Relaxed crystal structures

Ge(SO4)2 (C2/c), relaxed in r2SCAN+rVV10:
{"group": "C2/c", "cell": {"a": 12.419, "b": 6.694, "c": 8.568, "beta": 127.56}, "sites": [["Ge", "4e", 0, 0.0124, 0.25], ["S", "8f", 0.0892, 0.2385, 0.5446], ["O", "8f", 0.0532, 0.2194, 0.1474], ["O", "8f", 0.0869, 0.1871, 0.7147], ["O", "8f", 0.1536, 0.0632, 0.511], ["O", "8f", 0.1535, 0.4249, 0.5804]]}

Sn(SO4)2 (C2/c), relaxed in r2SCAN+rVV10:
{"group": "C2/c", "cell": {"a": 12.325, "b": 6.886, "c": 9.004, "beta": 129.2}, "sites": [["Sn", "4e", 0, 0.0055, 0.25], ["S", "8f", 0.094, 0.2488, 0.5469], ["O", "8f", 0.0541, 0.2214, 0.139], ["O", "8f", 0.0941, 0.2072, 0.7125], ["O", "8f", 0.1676, 0.0813, 0.5304], ["O", "8f", 0.1535, 0.4338, 0.5724]]}

Sn(SeO4)2 (C2/c), relaxed in r2SCAN+rVV10:
{"group": "C2/c", "cell": {"a": 12.622, "b": 6.943, "c": 9.453, "beta": 130.83}, "sites": [["Sn", "4e", 0, -0.0015, 0.25], ["Se", "8f", 0.0919, 0.2583, 0.5434], ["O", "8f", 0.0686, 0.2101, 0.1633], ["O", "8f", 0.0918, 0.218, 0.7183], ["O", "8f", 0.1715, 0.0729, 0.5268], ["O", "8f", 0.1505, 0.4681, 0.5645]]}

Ge(SeO4)2 (C2/c), relaxed in r2SCAN+rVV10:
{"group": "C2/c", "cell": {"a": 12.734, "b": 6.657, "c": 9.056, "beta": 129.7}, "sites": [["Ge", "4e", 0, 0.0028, 0.25], ["Se", "8f", 0.0887, 0.2492, 0.5426], ["O", "8f", 0.0663, 0.208, 0.1732], ["O", "8f", 0.0858, 0.2037, 0.7222], ["O", "8f", 0.1573, 0.05, 0.5106], ["O", "8f", 0.1521, 0.4647, 0.5719]]}

Si(SO4)2 (C2/c), relaxed in r2SCAN+rVV10:
{"group": "C2/c", "cell": {"a": 12.368, "b": 6.608, "c": 8.379, "beta": 126.73}, "sites": [["Si", "4e", 0, 0.0207, 0.25], ["S", "8f", 0.0869, 0.2319, 0.5436], ["O", "8f", 0.0526, 0.2173, 0.1538], ["O", "8f", 0.0796, 0.17, 0.7099], ["O", "8f", 0.1463, 0.0565, 0.4977], ["O", "8f", 0.1534, 0.4193, 0.5881]]}

Si(SeO4)2 (C2/c), relaxed in r2SCAN+rVV10:
{"group": "C2/c", "cell": {"a": 12.719, "b": 6.513, "c": 8.867, "beta": 129.15}, "sites": [["Si", "4e", 0, 0.007, 0.25], ["Se", "8f", 0.0872, 0.2439, 0.5424], ["O", "8f", 0.0645, 0.2047, 0.1792], ["O", "8f", 0.08, 0.1918, 0.7203], ["O", "8f", 0.1491, 0.0395, 0.4985], ["O", "8f", 0.1532, 0.4626, 0.5779]]}
